Relaxed structures: Fd-3m NdPt2(100) on Pnma SrSnO3(010)

1 cell of NdPt2(100) on 1 of SrSnO3(010), with [01-1] along [001]; the film is strained by +4.5% and +4.5% in the plane and −5.7% along its normal. The learned potential PET-MAD placed the film on the substrate, for up to three pairs of terminations. DFT then relaxed up to 6 Å on each side of the interface, with the rest of the substrate held and the rest of the film rigid, and the same atoms of each slab alone.

The interface (6 Nd, 30 O, 12 Pt, 10 Sn and 10 Sr atoms), relaxed in r2SCAN+rVV10:
68
Lattice="5.7181 0 0 0 5.7189 0 0 0 43.2" pbc="T T F"
O 0.296 0.087 6.654
O 2.564 2.946 6.655
Sr 0.093 2.667 6.829
Sr 2.773 5.524 6.83
O 4.036 1.17 8.454
O 4.541 4.031 8.45
Sn 2.87 2.846 8.668
Sn 5.71 5.705 8.666
O 1.186 1.665 8.947
O 1.673 4.523 8.945
Sr 2.837 0.162 10.725
O 3.232 2.777 10.697
Sr 0.024 3.024 10.724
O 5.347 5.635 10.696
O 1.242 1.615 12.436
O 1.617 4.475 12.436
Sn 0 0 12.718
Sn 2.859 2.859 12.718
O 4.101 1.244 13
O 4.476 4.103 13
O 0.38 0.071 14.739
Sr 5.689 2.712 14.739
O 2.479 2.93 14.739
Sr 2.888 5.571 14.739
O 4.101 1.244 16.477
O 4.476 4.103 16.477
Sn 0 0 16.759
Sn 2.859 2.859 16.759
O 1.242 1.615 17.041
O 1.617 4.475 17.041
Sr 2.83 0.148 18.779
O 3.24 2.789 18.779
Sr 0.029 3.007 18.779
O 5.338 5.648 18.779
O 1.25 1.605 20.542
O 1.609 4.468 20.541
Sn 2.872 2.855 20.807
Sn 5.704 5.717 20.8
O 4.096 1.235 21.039
O 4.485 4.096 21.049
Sr 2.824 5.563 22.734
O 0.298 0.086 22.838
Sr 0.03 2.712 22.768
O 2.558 2.939 22.837
O 3.911 1.083 24.566
O 4.649 3.927 24.617
Sn 5.668 0.008 24.883
Sn 2.91 2.869 24.921
O 1.737 4.599 24.947
O 1.142 1.754 25.006
Nd 2.848 0.096 26.637
Nd 0.081 2.969 26.797
Pt 5.698 0.091 27.543
Pt 3.031 2.931 27.659
Pt 1.435 1.445 29.34
Pt 1.468 4.418 29.337
Nd 4.248 0.058 30.072
Pt 2.966 2.916 30.997
Pt 0.039 2.939 31.115
Nd 1.425 0.075 31.999
Pt 4.287 1.529 32.912
Pt 4.283 4.34 32.908
Nd 1.427 2.937 33.827
Pt 2.867 0.074 34.705
Pt 5.707 0.069 34.703
Nd 4.283 2.948 36.026
Pt 1.425 1.632 36.385
Pt 1.427 4.249 36.395

The strained slab of Fd-3m NdPt2(100) alone (6 Nd and 12 Pt atoms), relaxed in r2SCAN+rVV10:
18
Lattice="5.7181 0 0 0 5.7189 0 0 0 23.04" pbc="T T F"
Nd 2.477 0.046 6.78
Pt 2.066 2.906 7.099
Pt 5.327 0.048 7.658
Nd 4.819 2.907 8.017
Pt 1.519 1.403 9.359
Pt 1.52 4.41 9.359
Nd 4.254 0.048 10.238
Pt 2.904 2.905 11.106
Pt 5.697 2.907 11.084
Nd 1.433 0.048 12.067
Pt 4.294 1.502 12.979
Pt 4.291 4.313 12.976
Nd 1.434 2.91 13.895
Pt 2.874 0.047 14.773
Pt 5.715 0.042 14.771
Nd 4.291 2.921 16.094
Pt 1.432 1.605 16.453
Pt 1.434 4.222 16.463

The interface (6 Nd, 30 O, 12 Pt, 10 Sn and 10 Sr atoms), relaxed in r2SCAN+rVV10:
68
Lattice="5.7181 0 0 0 5.7189 0 0 0 44.8" pbc="T T F"
O 0.296 0.087 7.034
O 2.564 2.946 7.035
Sr 0.093 2.667 7.209
Sr 2.773 5.524 7.21
O 4.036 1.17 8.834
O 4.541 4.031 8.831
Sn 2.87 2.846 9.048
Sn 5.71 5.705 9.047
O 1.186 1.665 9.327
O 1.673 4.523 9.325
Sr 2.837 0.162 11.105
O 3.232 2.777 11.077
Sr 0.024 3.024 11.104
O 5.347 5.635 11.076
O 1.242 1.615 12.816
O 1.617 4.475 12.816
Sn 0 0 13.098
Sn 2.859 2.859 13.098
O 4.101 1.244 13.38
O 4.476 4.103 13.38
O 0.38 0.071 15.119
Sr 5.689 2.712 15.119
O 2.479 2.93 15.119
Sr 2.888 5.571 15.119
O 4.101 1.244 16.857
O 4.476 4.103 16.857
Sn 0 0 17.139
Sn 2.859 2.859 17.139
O 1.242 1.615 17.421
O 1.617 4.475 17.421
Sr 2.83 0.148 19.159
O 3.24 2.789 19.159
Sr 0.029 3.007 19.159
O 5.338 5.648 19.159
O 1.591 4.461 20.86
O 1.248 1.614 20.951
Sn 5.704 0.004 21.176
Sn 2.855 2.872 21.18
O 4.098 1.263 21.431
O 4.446 4.127 21.427
Sr 2.829 5.578 23.11
Sr 5.695 2.772 23.165
O 2.496 3.058 23.229
O 0.379 5.661 23.184
O 4.108 1.255 24.57
O 4.601 4.04 25.138
Sn 5.642 0.076 25.196
Sn 2.907 2.855 25.24
O 1.018 1.767 25.355
O 1.512 4.496 25.648
Nd 0.295 3.14 27.111
Pt 3.441 1.522 27.362
Pt 5.013 5.56 28.618
Pt 2.13 5.536 28.869
Nd 3.336 3.005 29.591
Pt 0.506 4.095 30.524
Pt 0.531 1.177 30.618
Nd 3.45 0.011 31.443
Pt 1.979 2.726 32.352
Pt 4.837 2.725 32.354
Nd 0.548 5.681 33.329
Pt 3.408 4.106 34.244
Pt 3.405 1.278 34.257
Nd 0.548 2.904 35.094
Pt 1.936 5.479 36.056
Pt 4.881 5.487 36.05
Nd 3.403 2.65 37.107
Pt 0.553 1.63 37.46

The strained slab of Fd-3m NdPt2(100) alone (6 Nd and 12 Pt atoms), relaxed in r2SCAN+rVV10:
18
Lattice="5.7181 0 0 0 5.7189 0 0 0 24" pbc="T T F"
Pt 3.3 1.786 6.968
Nd 0.442 2.808 7.415
Pt 1.931 5.663 8.363
Pt 4.669 5.663 8.363
Nd 3.302 3.114 9.315
Pt 0.442 1.427 10.122
Pt 0.441 4.29 10.149
Nd 3.3 0.141 11.094
Pt 1.873 2.876 11.988
Pt 4.731 2.875 11.99
Nd 0.442 0.112 12.965
Pt 3.298 1.428 13.893
Pt 3.302 4.256 13.88
Nd 0.442 3.055 14.73
Pt 1.83 5.63 15.691
Pt 4.775 5.637 15.686
Nd 3.297 2.8 16.743
Pt 0.446 1.78 17.096

The interface (6 Nd, 30 O, 12 Pt, 10 Sn and 10 Sr atoms), relaxed in r2SCAN+rVV10:
68
Lattice="5.7181 0 0 0 5.7189 0 0 0 44.8" pbc="T T F"
O 0.296 0.087 7.203
O 2.564 2.946 7.204
Sr 0.093 2.667 7.379
Sr 2.773 5.524 7.379
O 4.036 1.17 9.003
O 4.541 4.031 9
Sn 2.87 2.846 9.217
Sn 5.71 5.705 9.216
O 1.186 1.665 9.496
O 1.673 4.523 9.494
O 3.232 2.777 11.246
O 5.347 5.635 11.246
Sr 2.837 0.162 11.274
Sr 0.024 3.024 11.274
O 1.242 1.615 12.985
O 1.617 4.475 12.985
Sn 0 0 13.268
Sn 2.859 2.859 13.268
O 4.101 1.244 13.55
O 4.476 4.103 13.55
O 0.38 0.071 15.288
Sr 5.689 2.712 15.288
O 2.479 2.93 15.288
Sr 2.888 5.571 15.288
O 4.101 1.244 17.026
O 4.476 4.103 17.026
Sn 0 0 17.308
Sn 2.859 2.859 17.308
O 1.242 1.615 17.59
O 1.617 4.475 17.59
Sr 2.83 0.148 19.328
O 3.24 2.789 19.328
Sr 0.029 3.007 19.328
O 5.338 5.648 19.328
O 1.267 1.6 21.046
O 1.596 4.457 21.049
Sn 0.009 0.006 21.34
Sn 2.858 2.867 21.354
O 4.133 1.276 21.614
O 4.455 4.138 21.605
Sr 5.711 2.726 23.264
Sr 2.896 5.594 23.322
O 0.468 0.091 23.366
O 2.419 2.948 23.38
O 4.232 1.375 24.808
O 4.442 4.174 24.781
Sn 5.65 5.715 25.333
Sn 2.967 2.891 25.387
O 1.446 1.544 25.846
O 1.792 4.557 25.797
Pt 4.646 1.857 27.532
Nd 2.097 0.222 27.631
Pt 4.867 4.78 27.68
Pt 0.392 3.194 29.436
Pt 3.32 3.285 29.36
Nd 4.816 0.469 30.14
Pt 1.891 4.684 31.136
Pt 1.921 1.859 31.17
Nd 4.734 3.311 32.026
Pt 0.462 0.4 32.96
Pt 3.312 0.398 32.963
Nd 1.891 3.256 33.868
Pt 4.746 4.71 34.848
Pt 4.748 1.8 34.856
Nd 1.889 0.393 35.711
Pt 0.56 3.267 36.596
Pt 3.214 3.257 36.592
Nd 4.749 0.39 37.461

The strained slab of Fd-3m NdPt2(100) alone (6 Nd and 12 Pt atoms), relaxed in r2SCAN+rVV10:
18
Lattice="5.7181 0 0 0 5.7189 0 0 0 23.04" pbc="T T F"
Pt 4.844 1.815 6.665
Pt 4.843 4.903 6.671
Nd 1.982 0.503 7.219
Pt 0.536 3.356 8.328
Pt 3.435 3.354 8.329
Nd 4.841 0.5 9.203
Pt 1.984 1.933 10.106
Pt 1.984 4.778 10.105
Nd 4.845 3.357 11.028
Pt 0.557 0.496 11.951
Pt 3.407 0.495 11.954
Nd 1.986 3.352 12.86
Pt 4.843 1.897 13.847
Pt 4.841 4.806 13.839
Nd 1.984 0.489 14.702
Pt 0.655 3.364 15.587
Pt 3.309 3.354 15.584
Nd 4.844 0.487 16.452
